Relaxed structures from a DFT study of an adlayer of atomic P on Al/Ir-terminated IrAl(110)

They can include metastable forms and reference structures, such as a clean host or a free molecule. Learned potentials proposed many of the starting structures, and made any amorphous part.

A slab (Al32Ir32P10), relaxed in rev-vdW-DF2 with the first 32 atoms held:
74
Lattice="10.4141 0 0 -3.4714 9.8185 0 0 0 22.5" pbc="T T F"
Ir 0.868 1.227 6
Al 3.471 1.227 6
Ir 6.075 1.227 6
Al 8.678 1.227 6
Al 0 3.682 6
Ir 2.603 3.682 6
Al 5.207 3.682 6
Ir 7.81 3.682 6
Ir -0.868 6.136 6
Al 1.736 6.136 6
Ir 4.339 6.136 6
Al 6.943 6.136 6
Al -1.736 8.591 6
Ir 0.868 8.591 6
Al 3.471 8.591 6
Ir 6.075 8.591 6
Al 0 0 8.126
Ir 2.603 0 8.126
Al 5.207 0 8.126
Ir 7.81 0 8.126
Ir -0.868 2.455 8.126
Al 1.736 2.455 8.126
Ir 4.339 2.455 8.126
Al 6.943 2.455 8.126
Al -1.736 4.909 8.126
Ir 0.868 4.909 8.126
Al 3.471 4.909 8.126
Ir 6.075 4.909 8.126
Ir -2.603 7.364 8.126
Al 0 7.364 8.126
Ir 2.603 7.364 8.126
Al 5.207 7.364 8.126
Ir 6.074 1.226 10.204
Ir 2.599 3.676 10.237
Ir 7.83 3.667 10.22
Ir -0.869 6.135 10.204
Ir 4.338 6.135 10.225
Ir 0.848 8.605 10.22
Ir 6.082 8.601 10.242
Ir 0.869 1.228 10.277
Al 3.467 1.234 10.274
Al 8.685 1.215 10.277
Al 0.008 3.68 10.274
Al 5.2 3.694 10.261
Al 1.749 6.133 10.261
Al 6.931 6.144 10.258
Al -1.75 8.593 10.277
Al 3.482 8.583 10.258
Al 6.937 2.458 12.325
Ir 6.034 4.96 12.329
Ir 2.665 7.342 12.329
Al 0.005 7.36 12.325
Ir 7.763 7.351 12.348
Ir 4.343 9.769 12.348
Ir 2.613 0.04 12.437
Ir -0.834 2.477 12.437
Ir 4.35 2.478 12.356
Ir 0.886 4.927 12.356
Al 8.666 4.92 12.363
Al 1.75 9.811 12.363
Al 1.761 2.49 12.456
Al 3.472 4.91 12.523
Al 5.208 7.365 12.509
Al 6.922 9.788 12.51
P 6.702 0.24 14.481
P 6.99 4.675 14.486
P -2.006 6.399 14.481
P 2.077 8.148 14.486
P 5.073 1.933 14.576
P 8.203 2.786 14.558
P 0.132 5.427 14.576
P -0.108 8.663 14.558
P 3.037 1.028 14.654
P -0.045 3.206 14.653

A slab (Al32Ir32P10), relaxed in rev-vdW-DF2 with the first 32 atoms held:
74
Lattice="10.4141 0 0 -3.4714 9.8185 0 0 0 22.5" pbc="T T F"
Ir 0.868 1.227 6
Al 3.471 1.227 6
Ir 6.075 1.227 6
Al 8.678 1.227 6
Al 0 3.682 6
Ir 2.603 3.682 6
Al 5.207 3.682 6
Ir 7.81 3.682 6
Ir -0.868 6.136 6
Al 1.736 6.136 6
Ir 4.339 6.136 6
Al 6.943 6.136 6
Al -1.736 8.591 6
Ir 0.868 8.591 6
Al 3.471 8.591 6
Ir 6.075 8.591 6
Al 0 0 8.126
Ir 2.603 0 8.126
Al 5.207 0 8.126
Ir 7.81 0 8.126
Ir -0.868 2.455 8.126
Al 1.736 2.455 8.126
Ir 4.339 2.455 8.126
Al 6.943 2.455 8.126
Al -1.736 4.909 8.126
Ir 0.868 4.909 8.126
Al 3.471 4.909 8.126
Ir 6.075 4.909 8.126
Ir -2.603 7.364 8.126
Al 0 7.364 8.126
Ir 2.603 7.364 8.126
Al 5.207 7.364 8.126
Ir 6.069 1.245 10.226
Ir 7.817 3.664 10.226
Ir -0.849 6.136 10.226
Ir 0.849 8.591 10.226
Ir 0.863 1.221 10.253
Al 3.486 1.218 10.255
Al 8.683 1.222 10.262
Al -0.014 3.691 10.255
Ir 2.608 3.689 10.253
Al 5.203 3.688 10.262
Al 1.742 6.134 10.262
Ir 4.339 6.136 10.255
Al 6.929 6.146 10.276
Al -1.742 8.593 10.262
Al 3.485 8.581 10.275
Ir 6.075 8.591 10.255
Al 1.736 2.455 12.189
Al 8.608 4.959 12.301
Al 1.806 9.769 12.301
Ir 7.869 0.02 12.375
Al 6.943 2.455 12.367
Ir 6.016 4.889 12.375
Ir 2.604 7.3 12.375
Ir -2.604 7.428 12.375
Al 0 7.364 12.367
Ir 2.629 0.003 12.472
Ir 4.346 2.431 12.474
Ir -0.874 2.478 12.474
Ir 0.842 4.907 12.472
Al 3.482 4.924 12.488
Al 5.207 7.364 12.542
Al 6.932 9.804 12.488
P 2.754 1.735 14.235
P 0.718 3.174 14.235
P 7.274 0.745 14.562
P 5.436 2.21 14.621
P 8.449 2.699 14.621
P 6.611 4.164 14.562
P 0.269 5.86 14.62
P -1.722 7.11 14.562
P 1.722 7.618 14.562
P -0.269 8.868 14.62

A slab (Al32Ir32P10), relaxed in rev-vdW-DF2 with the first 32 atoms held:
74
Lattice="10.4141 0 0 -3.4714 9.8185 0 0 0 22.5" pbc="T T F"
Ir 0.868 1.227 6
Al 3.471 1.227 6
Ir 6.075 1.227 6
Al 8.678 1.227 6
Al 0 3.682 6
Ir 2.603 3.682 6
Al 5.207 3.682 6
Ir 7.81 3.682 6
Ir -0.868 6.136 6
Al 1.736 6.136 6
Ir 4.339 6.136 6
Al 6.943 6.136 6
Al -1.736 8.591 6
Ir 0.868 8.591 6
Al 3.471 8.591 6
Ir 6.075 8.591 6
Al 0 0 8.126
Ir 2.603 0 8.126
Al 5.207 0 8.126
Ir 7.81 0 8.126
Ir -0.868 2.455 8.126
Al 1.736 2.455 8.126
Ir 4.339 2.455 8.126
Al 6.943 2.455 8.126
Al -1.736 4.909 8.126
Ir 0.868 4.909 8.126
Al 3.471 4.909 8.126
Ir 6.075 4.909 8.126
Ir -2.603 7.364 8.126
Al 0 7.364 8.126
Ir 2.603 7.364 8.126
Al 5.207 7.364 8.126
Ir 2.584 3.678 10.223
Al 1.734 6.107 10.236
Ir 4.329 6.143 10.211
Al 6.95 6.116 10.235
Ir 0.884 8.577 10.238
Al 3.488 8.604 10.236
Ir 0.878 1.212 10.267
Al 3.493 1.209 10.257
Ir 6.107 1.235 10.264
Al 8.666 1.2 10.255
Al -0.015 3.689 10.265
Al 5.215 3.686 10.268
Ir 7.806 3.677 10.264
Ir -0.871 6.12 10.263
Al -1.706 8.609 10.265
Ir 6.111 8.591 10.255
Al 1.72 2.441 12.261
Ir 9.455 2.387 12.329
Al 3.535 4.831 12.346
Al 0.012 7.343 12.26
Al 5.252 7.346 12.261
Al 5.307 0.004 12.405
Ir 4.345 2.36 12.353
Ir 6.12 5.002 12.376
Ir 2.627 7.321 12.366
Ir -2.575 7.353 12.369
Al 6.833 2.594 12.505
Ir 0.899 4.872 12.485
Al 8.684 4.858 12.53
Ir 4.406 9.734 12.517
Al -3.373 9.759 12.519
Ir -0.765 9.767 12.502
P 8.078 1.567 14.31
P 3.056 1.831 14.253
P 1.317 6.685 14.253
P 3.963 7.925 14.27
P -0.088 1.53 14.425
P 1.279 3.385 14.52
P 5.468 6.103 14.451
P -0.226 8.384 14.537
P -1.668 6.652 14.585
P 6.926 7.78 14.664

A slab (Al32Ir32P12), relaxed in rev-vdW-DF2 with the first 32 atoms held:
76
Lattice="10.4141 0 0 -3.4714 9.8185 0 0 0 22.5" pbc="T T F"
Ir 0.868 1.227 6
Al 3.471 1.227 6
Ir 6.075 1.227 6
Al 8.678 1.227 6
Al 0 3.682 6
Ir 2.603 3.682 6
Al 5.207 3.682 6
Ir 7.81 3.682 6
Ir -0.868 6.136 6
Al 1.736 6.136 6
Ir 4.339 6.136 6
Al 6.943 6.136 6
Al -1.736 8.591 6
Ir 0.868 8.591 6
Al 3.471 8.591 6
Ir 6.075 8.591 6
Al 0 0 8.126
Ir 2.603 0 8.126
Al 5.207 0 8.126
Ir 7.81 0 8.126
Ir -0.868 2.455 8.126
Al 1.736 2.455 8.126
Ir 4.339 2.455 8.126
Al 6.943 2.455 8.126
Al -1.736 4.909 8.126
Ir 0.868 4.909 8.126
Al 3.471 4.909 8.126
Ir 6.075 4.909 8.126
Ir -2.603 7.364 8.126
Al 0 7.364 8.126
Ir 2.603 7.364 8.126
Al 5.207 7.364 8.126
Al 3.463 1.214 10.232
Al 5.206 3.683 10.245
Al 1.749 6.127 10.23
Al 6.953 6.148 10.232
Al -1.721 8.581 10.201
Ir 0.849 1.244 10.252
Ir 6.086 1.213 10.257
Al 8.665 1.236 10.268
Al -0.007 3.674 10.256
Ir 2.595 3.673 10.261
Ir 7.828 3.676 10.257
Ir -0.843 6.124 10.263
Ir 4.345 6.148 10.261
Ir 0.887 8.572 10.263
Al 3.476 8.601 10.256
Ir 6.053 8.603 10.252
Al -3.423 9.784 12.206
Ir 4.302 2.419 12.358
Al 1.692 2.476 12.42
Al 6.902 2.483 12.361
Al -1.715 4.904 12.371
Ir 0.92 4.917 12.382
Al 3.531 4.867 12.391
Ir 6.096 4.955 12.358
Ir -2.505 7.318 12.401
Ir 2.614 7.312 12.382
Al 5.173 7.397 12.421
Ir -0.792 9.741 12.401
Al 1.748 9.801 12.371
Ir 7.813 0.011 12.517
Ir 9.536 2.449 12.517
Al 0.019 7.351 12.507
P 9.508 0.64 14.247
P -2.273 8.972 14.213
P 2.923 1.408 14.28
P 6.593 6.59 14.281
P 6.51 0.077 14.593
P 5.1 1.886 14.584
P 9.037 3.655 14.593
P 6.861 4.378 14.584
P -0.118 5.572 14.557
P 1.651 8.071 14.557
P 1.857 4.628 14.661
P 3.2 6.524 14.66

A slab (Al32Ir32P12), relaxed in rev-vdW-DF2 with the first 32 atoms held:
76
Lattice="10.4141 0 0 -3.4714 9.8185 0 0 0 22.5" pbc="T T F"
Ir 0.868 1.227 6
Al 3.471 1.227 6
Ir 6.075 1.227 6
Al 8.678 1.227 6
Al 0 3.682 6
Ir 2.603 3.682 6
Al 5.207 3.682 6
Ir 7.81 3.682 6
Ir -0.868 6.136 6
Al 1.736 6.136 6
Ir 4.339 6.136 6
Al 6.943 6.136 6
Al -1.736 8.591 6
Ir 0.868 8.591 6
Al 3.471 8.591 6
Ir 6.075 8.591 6
Al 0 0 8.126
Ir 2.603 0 8.126
Al 5.207 0 8.126
Ir 7.81 0 8.126
Ir -0.868 2.455 8.126
Al 1.736 2.455 8.126
Ir 4.339 2.455 8.126
Al 6.943 2.455 8.126
Al -1.736 4.909 8.126
Ir 0.868 4.909 8.126
Al 3.471 4.909 8.126
Ir 6.075 4.909 8.126
Ir -2.603 7.364 8.126
Al 0 7.364 8.126
Ir 2.603 7.364 8.126
Al 5.207 7.364 8.126
Al 8.691 1.243 10.244
Al -0.013 3.696 10.243
Ir 2.628 3.658 10.225
Al 1.723 6.134 10.227
Ir 4.359 6.135 10.228
Ir -0.898 6.15 10.243
Al -1.736 8.589 10.233
Al 3.466 8.592 10.227
Ir 0.869 1.225 10.273
Al 3.487 1.229 10.261
Ir 6.057 1.233 10.262
Al 5.197 3.693 10.283
Ir 7.779 3.69 10.279
Al 6.921 6.134 10.26
Ir 0.86 8.609 10.253
Ir 6.084 8.606 10.258
Al 1.756 2.443 12.272
Al 6.96 2.395 12.284
Ir 0.766 4.91 12.322
Al 3.357 4.944 12.33
Ir 2.584 7.384 12.305
Ir -0.867 2.516 12.44
Al 8.631 4.961 12.436
Al 0.044 7.318 12.391
Al 5.157 7.387 12.375
Ir 7.799 7.383 12.373
Ir -0.861 9.748 12.385
Ir 4.406 9.803 12.37
Al 0 0.029 12.48
Al 5.198 0.025 12.464
Ir 4.309 2.47 12.515
Ir 5.978 4.968 12.515
P 0.756 3.556 14.24
P 5.951 3.291 14.279
P 2.846 2.51 14.535
P 8.2 2.809 14.5
P 3.152 9.427 14.512
P 1.7 0.547 14.58
P 5.412 6.171 14.614
P -1.614 6.872 14.6
P 3.255 7.17 14.572
P 6.868 7.893 14.606
P -0.243 8.792 14.64
P 8.585 0.585 14.675

A slab (Al32Ir32P12), relaxed in rev-vdW-DF2 with the first 32 atoms held:
76
Lattice="10.4141 0 0 -3.4714 9.8185 0 0 0 22.5" pbc="T T F"
Ir 0.868 1.227 6
Al 3.471 1.227 6
Ir 6.075 1.227 6
Al 8.678 1.227 6
Al 0 3.682 6
Ir 2.603 3.682 6
Al 5.207 3.682 6
Ir 7.81 3.682 6
Ir -0.868 6.136 6
Al 1.736 6.136 6
Ir 4.339 6.136 6
Al 6.943 6.136 6
Al -1.736 8.591 6
Ir 0.868 8.591 6
Al 3.471 8.591 6
Ir 6.075 8.591 6
Al 0 0 8.126
Ir 2.603 0 8.126
Al 5.207 0 8.126
Ir 7.81 0 8.126
Ir -0.868 2.455 8.126
Al 1.736 2.455 8.126
Ir 4.339 2.455 8.126
Al 6.943 2.455 8.126
Al -1.736 4.909 8.126
Ir 0.868 4.909 8.126
Al 3.471 4.909 8.126
Ir 6.075 4.909 8.126
Ir -2.603 7.364 8.126
Al 0 7.364 8.126
Ir 2.603 7.364 8.126
Al 5.207 7.364 8.126
Ir 0.89 1.219 10.244
Al 8.688 1.206 10.227
Al 0 3.691 10.223
Ir 7.782 3.657 10.213
Ir -0.865 6.148 10.228
Al 3.467 1.212 10.273
Ir 6.069 1.227 10.261
Ir 2.612 3.694 10.275
Al 5.193 3.704 10.252
Al 1.732 6.124 10.255
Ir 4.331 6.133 10.27
Al 6.939 6.124 10.251
Al -1.715 8.597 10.278
Ir 0.888 8.615 10.269
Al 3.484 8.61 10.256
Ir 6.094 8.577 10.262
Al 1.745 2.451 12.267
Al 6.905 2.47 12.28
Al 8.598 4.815 12.272
Al 0.055 7.381 12.258
Al 5.166 7.369 12.282
Al 5.259 0.095 12.443
Ir 9.551 2.438 12.359
Ir 4.348 2.479 12.392
Ir 0.753 4.888 12.414
Ir 7.845 7.254 12.406
Ir 2.59 7.372 12.376
Al -3.427 9.779 12.368
Ir 7.887 0.011 12.464
Al 3.397 4.939 12.529
Ir 6.034 4.919 12.468
Ir 2.564 0.019 12.566
P 0.432 3.174 14.238
P -0.85 6.086 14.151
P 8.213 1.875 14.256
P 6.412 6.787 14.277
P 1.672 8.535 14.398
P 6.77 3.707 14.509
P -0.544 8.316 14.536
P 4.923 8.53 14.527
P 1.979 1.509 14.571
P 3.417 3.242 14.588
P 5.239 2.106 14.691
P 3.226 7.041 14.73

A slab (Al32Ir32P12), relaxed in rev-vdW-DF2 with the first 32 atoms held:
76
Lattice="10.4141 0 0 -3.4714 9.8185 0 0 0 22.5" pbc="T T F"
Ir 0.868 1.227 6
Al 3.471 1.227 6
Ir 6.075 1.227 6
Al 8.678 1.227 6
Al 0 3.682 6
Ir 2.603 3.682 6
Al 5.207 3.682 6
Ir 7.81 3.682 6
Ir -0.868 6.136 6
Al 1.736 6.136 6
Ir 4.339 6.136 6
Al 6.943 6.136 6
Al -1.736 8.591 6
Ir 0.868 8.591 6
Al 3.471 8.591 6
Ir 6.075 8.591 6
Al 0 0 8.126
Ir 2.603 0 8.126
Al 5.207 0 8.126
Ir 7.81 0 8.126
Ir -0.868 2.455 8.126
Al 1.736 2.455 8.126
Ir 4.339 2.455 8.126
Al 6.943 2.455 8.126
Al -1.736 4.909 8.126
Ir 0.868 4.909 8.126
Al 3.471 4.909 8.126
Ir 6.075 4.909 8.126
Ir -2.603 7.364 8.126
Al 0 7.364 8.126
Ir 2.603 7.364 8.126
Al 5.207 7.364 8.126
Ir 6.072 1.226 10.229
Al 8.697 1.232 10.222
Al -0.007 3.691 10.249
Ir 7.768 3.708 10.243
Ir -0.9 6.148 10.233
Ir 4.358 6.121 10.237
Al -1.728 8.592 10.236
Ir 0.861 8.608 10.238
Al 3.471 8.588 10.218
Ir 6.096 8.591 10.245
Ir 0.894 1.224 10.268
Al 3.493 1.241 10.28
Ir 2.627 3.658 10.266
Al 5.192 3.686 10.295
Al 1.724 6.115 10.251
Al 6.927 6.131 10.263
Al 6.991 2.375 12.258
Ir 9.533 2.439 12.31
Ir 0.794 4.938 12.311
Ir 2.583 7.405 12.275
Ir 4.414 9.782 12.341
Al 1.688 2.514 12.423
Al -1.724 4.916 12.434
Al 0.046 7.34 12.399
Ir -2.589 7.383 12.373
Al 5.17 7.377 12.365
Ir -0.856 9.771 12.376
Al 0.019 0.029 12.483
Al 5.22 0.004 12.491
Ir 4.416 2.409 12.48
Al 3.422 4.937 12.469
Ir 6.034 4.963 12.502
P 6.076 3.304 14.275
P 8.346 2.832 14.409
P 1.955 4.476 14.387
P 1.695 0.709 14.544
P 3.111 2.566 14.532
P 3.277 7.165 14.531
P 3.229 9.446 14.512
P 8.666 0.613 14.614
P 5.428 6.148 14.6
P -1.572 6.946 14.61
P 6.87 7.902 14.579
P -0.273 8.909 14.643

A slab (Al32Ir32P14), relaxed in rev-vdW-DF2 with the first 32 atoms held:
78
Lattice="10.4141 0 0 -3.4714 9.8185 0 0 0 22.5" pbc="T T F"
Ir 0.868 1.227 6
Al 3.471 1.227 6
Ir 6.075 1.227 6
Al 8.678 1.227 6
Al 0 3.682 6
Ir 2.603 3.682 6
Al 5.207 3.682 6
Ir 7.81 3.682 6
Ir -0.868 6.136 6
Al 1.736 6.136 6
Ir 4.339 6.136 6
Al 6.943 6.136 6
Al -1.736 8.591 6
Ir 0.868 8.591 6
Al 3.471 8.591 6
Ir 6.075 8.591 6
Al 0 0 8.126
Ir 2.603 0 8.126
Al 5.207 0 8.126
Ir 7.81 0 8.126
Ir -0.868 2.455 8.126
Al 1.736 2.455 8.126
Ir 4.339 2.455 8.126
Al 6.943 2.455 8.126
Al -1.736 4.909 8.126
Ir 0.868 4.909 8.126
Al 3.471 4.909 8.126
Ir 6.075 4.909 8.126
Ir -2.603 7.364 8.126
Al 0 7.364 8.126
Ir 2.603 7.364 8.126
Al 5.207 7.364 8.126
Al 3.472 1.222 10.219
Al 5.215 3.667 10.213
Ir 7.846 3.651 10.231
Ir -0.854 6.131 10.247
Al 1.735 6.125 10.237
Ir 4.329 6.147 10.231
Al 6.945 6.146 10.225
Al -1.726 8.594 10.243
Ir 0.895 8.567 10.243
Ir 6.093 1.209 10.276
Al 8.683 1.223 10.317
Ir 0.833 1.252 10.264
Al -0.007 3.674 10.261
Ir 2.597 3.681 10.262
Al 3.489 8.6 10.283
Ir 6.064 8.615 10.255
Ir 2.715 0.034 12.315
Ir 4.363 2.454 12.339
Ir 6.05 4.881 12.261
Al 8.643 4.931 12.333
Al -3.386 9.793 12.339
Al 1.756 2.45 12.385
Al 7.003 2.458 12.37
Ir 0.868 4.91 12.391
Al 3.519 4.887 12.384
Ir -2.542 7.341 12.362
Ir 2.588 7.274 12.394
Al 5.16 7.332 12.369
Al 1.756 9.793 12.36
Ir -0.847 2.539 12.539
Al -0.025 7.402 12.452
Ir 4.43 9.743 12.565
P 5.684 1.89 14.382
P 6.343 6.716 14.377
P 2.365 0.892 14.486
P 6.572 4.524 14.548
P -0.37 5.561 14.515
P 1.529 8.005 14.517
P 0.296 1.828 14.648
P 8.749 3.68 14.628
P -2.529 8.216 14.621
P 3.073 9.679 14.586
P 6.078 9.711 14.627
P 3.645 2.749 14.665
P 1.597 4.588 14.685
P 3.036 6.4 14.688

A slab (Al32Ir32P14), relaxed in rev-vdW-DF2 with the first 32 atoms held:
78
Lattice="10.4141 0 0 -3.4714 9.8185 0 0 0 22.5" pbc="T T F"
Ir 0.868 1.227 6
Al 3.471 1.227 6
Ir 6.075 1.227 6
Al 8.678 1.227 6
Al 0 3.682 6
Ir 2.603 3.682 6
Al 5.207 3.682 6
Ir 7.81 3.682 6
Ir -0.868 6.136 6
Al 1.736 6.136 6
Ir 4.339 6.136 6
Al 6.943 6.136 6
Al -1.736 8.591 6
Ir 0.868 8.591 6
Al 3.471 8.591 6
Ir 6.075 8.591 6
Al 0 0 8.126
Ir 2.603 0 8.126
Al 5.207 0 8.126
Ir 7.81 0 8.126
Ir -0.868 2.455 8.126
Al 1.736 2.455 8.126
Ir 4.339 2.455 8.126
Al 6.943 2.455 8.126
Al -1.736 4.909 8.126
Ir 0.868 4.909 8.126
Al 3.471 4.909 8.126
Ir 6.075 4.909 8.126
Ir -2.603 7.364 8.126
Al 0 7.364 8.126
Ir 2.603 7.364 8.126
Al 5.207 7.364 8.126
Al 8.68 1.239 10.228
Ir 6.035 1.261 10.248
Al 1.742 6.129 10.225
Ir 4.371 6.127 10.228
Al -1.735 8.585 10.239
Ir 0.844 8.597 10.23
Al 3.466 8.601 10.207
Ir 6.109 8.574 10.235
Ir 0.864 1.222 10.271
Al 3.473 1.228 10.254
Al -0.006 3.679 10.256
Ir 2.616 3.66 10.25
Al 5.21 3.692 10.293
Ir 7.802 3.692 10.297
Ir -0.869 6.133 10.258
Al 6.94 6.119 10.282
Al 3.474 4.935 12.332
Ir 2.593 7.414 12.276
Al 5.169 7.413 12.34
Ir 4.368 9.811 12.258
Al 1.705 2.446 12.354
Al 6.932 2.425 12.362
Ir 9.514 2.419 12.428
Ir 0.898 4.91 12.387
Al -1.696 4.953 12.425
Ir -2.543 7.363 12.407
Al 0.045 7.352 12.384
Ir -0.87 9.801 12.379
Al 1.757 9.782 12.395
Al 6.919 9.808 12.448
Ir 4.291 2.405 12.478
Ir 6.008 4.955 12.548
P 8.615 3.603 14.525
P 3.309 7.245 14.541
P 6.801 8.155 14.502
P 7.479 0.305 14.557
P 1.89 0.73 14.622
P 5.578 1.578 14.621
P 3.123 2.66 14.613
P 6.422 3.672 14.57
P 1.143 3.846 14.571
P 1.436 6.008 14.593
P 5.428 6.278 14.59
P -0.111 8.951 14.615
P -1.647 7.16 14.714
P 9.326 1.587 14.778

A slab (Al32Ir32P14), relaxed in rev-vdW-DF2 with the first 32 atoms held:
78
Lattice="10.4141 0 0 -3.4714 9.8185 0 0 0 22.5" pbc="T T F"
Ir 0.868 1.227 6
Al 3.471 1.227 6
Ir 6.075 1.227 6
Al 8.678 1.227 6
Al 0 3.682 6
Ir 2.603 3.682 6
Al 5.207 3.682 6
Ir 7.81 3.682 6
Ir -0.868 6.136 6
Al 1.736 6.136 6
Ir 4.339 6.136 6
Al 6.943 6.136 6
Al -1.736 8.591 6
Ir 0.868 8.591 6
Al 3.471 8.591 6
Ir 6.075 8.591 6
Al 0 0 8.126
Ir 2.603 0 8.126
Al 5.207 0 8.126
Ir 7.81 0 8.126
Ir -0.868 2.455 8.126
Al 1.736 2.455 8.126
Ir 4.339 2.455 8.126
Al 6.943 2.455 8.126
Al -1.736 4.909 8.126
Ir 0.868 4.909 8.126
Al 3.471 4.909 8.126
Ir 6.075 4.909 8.126
Ir -2.603 7.364 8.126
Al 0 7.364 8.126
Ir 2.603 7.364 8.126
Al 5.207 7.364 8.126
Al 8.687 1.221 10.248
Al 0 3.677 10.249
Ir 2.607 3.664 10.208
Ir -0.865 6.137 10.249
Al 1.746 6.129 10.239
Ir 4.356 6.139 10.208
Al -1.729 8.586 10.226
Al 3.476 8.593 10.249
Ir 0.87 1.219 10.276
Al 3.486 1.235 10.258
Ir 6.072 1.214 10.267
Al 5.208 3.681 10.267
Ir 7.822 3.689 10.267
Al 6.94 6.121 10.258
Ir 0.869 8.588 10.25
Ir 6.083 8.592 10.275
Al 6.966 2.438 12.252
Al 1.736 2.464 12.34
Ir 0.874 4.873 12.35
Al 3.488 4.897 12.292
Al 5.197 7.361 12.34
Al 0.002 -0.001 12.446
Ir 7.825 0.023 12.427
Ir 9.529 2.434 12.426
Ir 4.293 2.45 12.447
Ir 6.063 4.957 12.446
Al 0.06 7.321 12.37
Ir -2.56 7.365 12.36
Ir 2.639 7.368 12.353
Ir -0.853 9.777 12.36
Al -1.682 4.961 12.451
Al 1.706 9.751 12.453
P 6.382 0.781 14.404
P 6.117 3.036 14.433
P 8.332 3.543 14.403
P 1.802 0.644 14.556
P 3.107 2.55 14.56
P 1.307 4.008 14.579
P 5.576 6.037 14.56
P 1.684 6.178 14.562
P -1.481 6.986 14.611
P 3.605 7.254 14.582
P 6.937 7.903 14.556
P -0.138 8.888 14.612
P 8.389 0.013 14.814
P 9.728 1.909 14.813

A slab (Al32Ir32P14), relaxed in rev-vdW-DF2 with the first 32 atoms held:
78
Lattice="10.4141 0 0 -3.4714 9.8185 0 0 0 22.5" pbc="T T F"
Ir 0.868 1.227 6
Al 3.471 1.227 6
Ir 6.075 1.227 6
Al 8.678 1.227 6
Al 0 3.682 6
Ir 2.603 3.682 6
Al 5.207 3.682 6
Ir 7.81 3.682 6
Ir -0.868 6.136 6
Al 1.736 6.136 6
Ir 4.339 6.136 6
Al 6.943 6.136 6
Al -1.736 8.591 6
Ir 0.868 8.591 6
Al 3.471 8.591 6
Ir 6.075 8.591 6
Al 0 0 8.126
Ir 2.603 0 8.126
Al 5.207 0 8.126
Ir 7.81 0 8.126
Ir -0.868 2.455 8.126
Al 1.736 2.455 8.126
Ir 4.339 2.455 8.126
Al 6.943 2.455 8.126
Al -1.736 4.909 8.126
Ir 0.868 4.909 8.126
Al 3.471 4.909 8.126
Ir 6.075 4.909 8.126
Ir -2.603 7.364 8.126
Al 0 7.364 8.126
Ir 2.603 7.364 8.126
Al 5.207 7.364 8.126
Ir 0.869 1.224 10.202
Ir 6.063 1.24 10.244
Al 8.658 1.21 10.237
Al 0.012 3.68 10.247
Ir 2.612 3.679 10.247
Al 5.23 3.693 10.249
Ir 7.805 3.701 10.244
Al 3.45 8.586 10.224
Ir 6.097 8.583 10.233
Al 3.485 1.224 10.253
Ir -0.877 6.146 10.281
Al 1.715 6.109 10.265
Ir 4.33 6.135 10.253
Al 6.955 6.166 10.263
Al -1.749 8.595 10.269
Ir 0.865 8.581 10.255
Ir 2.628 0.027 12.342
Al 1.779 2.4 12.331
Ir 9.537 2.381 12.287
Al -1.68 4.855 12.348
Al 5.181 7.388 12.349
Ir 4.226 9.745 12.297
Al 10.401 0.034 12.44
Ir 4.407 2.542 12.359
Al 3.482 4.907 12.413
Ir 6.11 4.981 12.376
Ir 2.558 7.328 12.354
Al -0.051 7.396 12.378
Al 5.162 0.03 12.54
Al 7.043 2.455 12.473
Ir 0.92 4.822 12.467
Ir 7.763 7.431 12.493
P 5.754 1.73 14.359
P 2.325 0.929 14.499
P 7.545 4.444 14.51
P 0.324 5.822 14.531
P 1.34 7.882 14.534
P 4.526 8.981 14.501
P 9.641 2.117 14.633
P 1.281 3.168 14.625
P -1.813 6.521 14.578
P 3.376 7.01 14.618
P 6.637 8.178 14.646
P 4.242 3.3 14.706
P 5.493 5.248 14.687
P 0.398 0.335 15.446

A slab (Al32Ir32P16), relaxed in rev-vdW-DF2 with the first 32 atoms held:
80
Lattice="10.4141 0 0 -3.4714 9.8185 0 0 0 22.5" pbc="T T F"
Ir 0.868 1.227 6
Al 3.471 1.227 6
Ir 6.075 1.227 6
Al 8.678 1.227 6
Al 0 3.682 6
Ir 2.603 3.682 6
Al 5.207 3.682 6
Ir 7.81 3.682 6
Ir -0.868 6.136 6
Al 1.736 6.136 6
Ir 4.339 6.136 6
Al 6.943 6.136 6
Al -1.736 8.591 6
Ir 0.868 8.591 6
Al 3.471 8.591 6
Ir 6.075 8.591 6
Al 0 0 8.126
Ir 2.603 0 8.126
Al 5.207 0 8.126
Ir 7.81 0 8.126
Ir -0.868 2.455 8.126
Al 1.736 2.455 8.126
Ir 4.339 2.455 8.126
Al 6.943 2.455 8.126
Al -1.736 4.909 8.126
Ir 0.868 4.909 8.126
Al 3.471 4.909 8.126
Ir 6.075 4.909 8.126
Ir -2.603 7.364 8.126
Al 0 7.364 8.126
Ir 2.603 7.364 8.126
Al 5.207 7.364 8.126
Al 8.691 1.23 10.236
Al -0.008 3.689 10.245
Ir 2.604 3.673 10.249
Al 5.211 3.678 10.24
Ir 7.8 3.696 10.222
Al 6.957 6.138 10.237
Al -1.743 8.597 10.245
Ir 0.868 8.583 10.25
Al 3.475 8.588 10.24
Ir 6.064 8.605 10.222
Ir 0.88 1.218 10.265
Al 3.457 1.219 10.258
Ir 6.073 1.226 10.255
Ir -0.855 6.128 10.266
Al 1.721 6.129 10.258
Ir 4.337 6.134 10.255
Al 6.962 2.496 12.333
Ir 9.523 2.465 12.31
Al 3.491 4.861 12.312
Al 5.225 7.404 12.333
Ir 7.787 7.373 12.311
Al 1.759 9.771 12.313
Al 1.687 2.495 12.439
Ir 4.332 2.453 12.399
Ir 0.829 4.907 12.385
Ir 6.102 4.897 12.394
Al -0.049 7.404 12.439
Ir 2.598 7.362 12.4
Ir -0.907 9.816 12.385
Ir 4.367 9.806 12.394
Al 10.403 0 12.596
Al 8.666 4.908 12.605
P 4.886 1.044 14.455
P 1.731 1.159 14.533
P 7.442 1.309 14.498
P 3.152 5.954 14.457
P -0.003 6.071 14.532
P 5.706 6.218 14.497
P 9.416 2.322 14.67
P 4.176 3.103 14.728
P 6.26 4.067 14.662
P 1.448 4.524 14.742
P 7.68 7.232 14.671
P 2.441 8.013 14.728
P 4.526 8.976 14.661
P -0.288 9.432 14.742
P -0.05 0.454 15.459
P -1.785 5.362 15.454
